Relaxed structures: I4/mmm Gd2BiO2(001) on R-3c Zr3O(10-11)

4 cells of Gd2BiO2(001) on 2 of Zr3O(10-11), with [1-10] along [1-210]; the film is strained by +2.8% and −1.1% in the plane and −0.3% along its normal. The learned potential PET-MAD placed the film on the substrate, for up to three pairs of terminations. DFT then relaxed up to 6 Å on each side of the interface, with the rest of the substrate held and the rest of the film rigid, and the same atoms of each slab alone.

The interface (8 Bi, 16 Gd, 26 O and 30 Zr atoms), relaxed in r2SCAN+rVV10:
80
Lattice="5.6436 0 0 0 10.8607 0 0 0 35.84" pbc="T T F"
Zr 4.598 0.128 6.527
Zr 1.777 5.558 6.527
O 5.618 4.527 6.748
O 2.796 9.957 6.748
Zr 3.948 3.26 7.158
Zr 1.126 8.69 7.158
Zr 1.942 0.748 7.875
Zr 4.763 6.178 7.875
Zr 1.002 3.664 8.59
Zr 3.824 9.095 8.59
O 2.855 2.498 9.014
O 0.033 7.929 9.014
Zr 4.664 1.28 9.442
Zr 1.842 6.711 9.442
Zr 3.723 4.24 10.167
Zr 0.901 9.67 10.167
Zr 1.863 1.759 10.929
Zr 4.685 7.189 10.929
O 0 0.516 11.343
O 2.822 5.946 11.343
Zr 0.938 4.726 11.793
Zr 3.803 10.141 11.757
Zr 1.946 7.663 12.485
Zr 4.734 2.198 12.554
Zr 1.041 10.534 13.163
Zr 3.779 5.242 13.3
O 2.906 9.374 13.647
O 5.563 3.997 13.733
Zr 1.765 2.788 14.088
Zr 4.756 8.197 14.106
Zr 3.588 0.301 14.888
Zr 0.931 5.635 14.964
Zr 2.024 8.553 15.517
Zr 4.487 3.223 15.597
Zr 0.774 0.606 15.928
O 0.137 7.493 15.883
O 2.622 1.989 15.962
Zr 4.116 6.213 16.709
Zr 1.416 3.415 17.203
Zr 5.085 9.095 17.162
Bi 2.425 9.634 18.244
Bi 1.27 6.216 18.408
Bi 3.994 3.831 18.668
Bi 0.331 1.085 18.773
Gd 3.47 1.098 20.905
Gd 0.702 3.792 20.934
Gd 3.52 6.47 20.858
Gd 0.676 9.248 20.924
O 2.107 7.865 21.912
O 4.909 7.86 21.912
O 2.099 2.438 22.009
O 4.903 2.435 21.998
O 2.132 5.162 21.977
O 4.944 5.165 21.979
O 2.074 10.585 21.99
O 4.875 10.583 21.971
Gd 0.66 1.082 23.148
Gd 0.701 6.525 23.111
Gd 3.497 9.208 23.118
Gd 3.523 3.804 23.151
Bi 3.506 1.084 25.231
Bi 0.684 3.799 25.231
Bi 3.506 6.514 25.231
Bi 0.684 9.23 25.231
Gd 0.688 1.085 27.268
Gd 3.509 3.8 27.268
Gd 0.688 6.515 27.268
Gd 3.509 9.23 27.268
O 2.102 2.443 28.487
O 4.921 2.442 28.487
O 2.099 5.157 28.487
O 4.923 5.158 28.487
O 2.102 7.873 28.487
O 4.921 7.872 28.487
O 2.099 10.588 28.487
O 4.923 10.588 28.487
Gd 3.512 1.085 29.415
Gd 0.69 3.8 29.415
Gd 3.512 6.515 29.415
Gd 0.69 9.23 29.415

The strained slab of I4/mmm Gd2BiO2(001) alone (8 Bi, 16 Gd and 16 O atoms), relaxed in r2SCAN+rVV10:
40
Lattice="5.6436 0 0 0 10.8607 0 0 0 25.6" pbc="T T F"
Bi 1.2 1.104 7.215
Bi 3.007 3.839 7.215
Bi 1.195 6.549 7.217
Bi 3.017 9.259 7.217
Gd 0.724 9.257 9.749
Gd 3.486 1.111 9.752
Gd 0.726 3.826 9.753
Gd 3.488 6.542 9.75
O 4.928 2.469 10.822
O 4.928 5.184 10.822
O 4.928 7.899 10.822
O 4.928 10.614 10.822
O 2.106 2.469 10.88
O 2.106 5.184 10.88
O 2.106 7.899 10.877
O 2.106 10.614 10.88
Gd 0.678 1.11 11.975
Gd 3.534 3.827 11.975
Gd 0.678 6.542 11.974
Gd 3.534 9.257 11.974
Bi 3.52 1.111 14.144
Bi 0.698 3.826 14.144
Bi 3.52 6.541 14.144
Bi 0.698 9.256 14.144
Gd 0.701 1.111 16.181
Gd 3.523 3.826 16.181
Gd 0.701 6.541 16.181
Gd 3.523 9.257 16.181
O 2.115 2.469 17.399
O 4.935 2.469 17.399
O 2.113 5.184 17.399
O 4.937 5.184 17.399
O 2.115 7.9 17.399
O 4.935 7.899 17.399
O 2.113 10.614 17.399
O 4.937 10.615 17.399
Gd 3.525 1.111 18.327
Gd 0.703 3.827 18.327
Gd 3.525 6.542 18.327
Gd 0.703 9.257 18.327

The interface (8 Bi, 16 Gd, 26 O and 30 Zr atoms), relaxed in r2SCAN+rVV10:
80
Lattice="5.6436 0 0 0 10.8607 0 0 0 38.4" pbc="T T F"
Zr 1.73 0.846 7.638
Zr 4.551 6.276 7.638
Zr 0.986 3.795 8.381
Zr 3.807 9.225 8.381
O 2.826 2.429 8.609
O 0.004 7.859 8.609
Zr 4.698 1.297 9.073
Zr 1.876 6.727 9.073
Zr 3.68 4.201 9.724
Zr 0.858 9.631 9.724
Zr 1.869 1.72 10.564
Zr 4.691 7.15 10.564
O 0.003 0.517 10.966
O 2.825 5.948 10.966
Zr 0.981 4.731 11.379
Zr 3.803 10.162 11.379
Zr 4.745 2.25 12.122
Zr 1.924 7.68 12.122
Zr 3.785 5.188 12.858
Zr 0.963 10.618 12.858
O 5.64 3.976 13.299
O 2.803 9.375 13.29
Zr 1.866 2.772 13.696
Zr 4.656 8.155 13.743
Zr 3.7 0.238 14.426
Zr 0.85 5.726 14.457
Zr 4.66 3.246 15.187
Zr 1.84 8.593 15.218
O 2.846 1.98 15.601
O 5.596 7.363 15.722
Zr 0.978 0.728 15.9
Zr 3.743 6.127 16.054
Zr 4.781 9.153 16.791
Zr 1.666 3.452 16.855
Zr 3.943 1.237 17.411
O 2.503 5.254 17.544
Zr 0.908 6.614 17.682
O 0.035 10.843 17.704
Zr 1.878 10.062 18.354
Zr 4.011 4.291 18.708
Bi 3.681 7.414 19.166
Bi 1.034 3.82 19.948
Bi 3.446 0.874 20.31
Bi 0.613 8.507 20.356
Gd 0.651 0.669 22.321
Gd 3.444 3.337 22.398
Gd 0.649 6.061 22.389
Gd 3.496 8.847 22.36
O 4.862 4.726 23.433
O 2.085 7.439 23.418
O 4.874 7.438 23.444
O 2.056 10.166 23.431
O 2.04 2.014 23.485
O 4.893 2.013 23.456
O 2.061 4.729 23.463
O 4.901 10.163 23.459
Gd 3.474 0.652 24.596
Gd 0.635 3.37 24.613
Gd 3.473 6.093 24.603
Gd 0.664 8.797 24.579
Bi 0.65 0.654 26.72
Bi 3.472 3.369 26.72
Bi 0.65 6.084 26.72
Bi 3.472 8.8 26.72
Gd 3.475 0.654 28.757
Gd 0.653 3.369 28.757
Gd 3.475 6.085 28.757
Gd 0.653 8.8 28.757
O 2.065 2.012 29.976
O 4.889 2.013 29.975
O 2.067 4.728 29.975
O 4.887 4.727 29.976
O 2.065 7.442 29.976
O 4.889 7.443 29.975
O 2.067 10.158 29.975
O 4.887 10.158 29.976
Gd 0.656 0.655 30.904
Gd 3.478 3.37 30.904
Gd 0.656 6.085 30.904
Gd 3.478 8.8 30.904

The interface (8 Bi, 16 Gd, 26 O and 30 Zr atoms), relaxed in r2SCAN+rVV10:
80
Lattice="5.6436 0 0 0 10.8607 0 0 0 36" pbc="T T F"
Zr 3.923 3.15 6.529
Zr 1.101 8.581 6.529
Zr 1.715 0.771 7.222
Zr 4.537 6.202 7.222
Zr 0.916 3.757 7.878
Zr 3.738 9.188 7.878
O 2.856 2.468 8.281
O 0.034 7.898 8.281
Zr 4.669 1.215 8.762
Zr 1.847 6.646 8.762
Zr 3.72 4.205 9.467
Zr 0.898 9.635 9.467
Zr 1.854 1.746 10.181
Zr 4.676 7.176 10.181
O 5.64 0.515 10.658
O 2.819 5.946 10.658
Zr 0.964 4.713 11.076
Zr 3.786 10.144 11.076
Zr 4.748 2.24 11.802
Zr 1.926 7.67 11.802
Zr 3.782 5.157 12.53
Zr 0.983 10.632 12.54
O 0.005 3.932 12.987
O 2.813 9.4 12.969
Zr 4.655 8.141 13.371
Zr 1.847 2.687 13.485
Zr 3.821 0.22 14.112
Zr 0.873 5.683 14.108
Zr 1.858 8.593 14.844
Zr 4.693 3.367 14.958
O 5.54 7.367 15.279
O 3.006 2.021 15.525
Zr 1.28 0.592 15.817
Zr 3.611 6.118 15.836
O 4.896 0.289 15.976
Zr 4.649 9.078 16.306
Zr 1.844 3.58 16.583
Zr 0.732 6.408 17.058
O 2.399 5.396 17.439
Zr 4.269 1.496 17.511
Bi 1.88 8.986 17.872
Bi 4.889 4.3 18.401
Bi 1.578 1.62 18.861
Bi 4.709 9.907 19.161
Gd 1.889 4.312 20.896
Gd 4.74 7.129 20.908
Gd 4.718 1.626 21.111
Gd 1.891 9.86 21.087
O 0.499 5.729 21.929
O 3.31 5.731 21.892
O 3.289 3.042 22.06
O 0.499 3.05 22.074
O 0.492 8.412 22.068
O 3.312 8.414 22.055
O 0.484 0.307 22.213
O 3.299 0.307 22.199
Gd 4.714 4.422 23.164
Gd 1.909 7.042 23.17
Gd 1.896 1.7 23.298
Gd 4.714 9.754 23.275
Bi 4.72 1.655 25.324
Bi 1.898 4.37 25.324
Bi 4.72 7.085 25.324
Bi 1.898 9.8 25.324
Gd 1.901 1.655 27.361
Gd 4.723 4.37 27.361
Gd 1.901 7.085 27.361
Gd 4.723 9.8 27.361
O 0.493 0.298 28.579
O 3.313 0.297 28.58
O 0.491 3.013 28.58
O 3.315 3.013 28.579
O 0.493 5.728 28.579
O 3.313 5.728 28.58
O 0.491 8.443 28.58
O 3.315 8.444 28.579
Gd 4.725 1.655 29.507
Gd 1.903 4.37 29.507
Gd 4.725 7.086 29.507
Gd 1.903 9.801 29.507
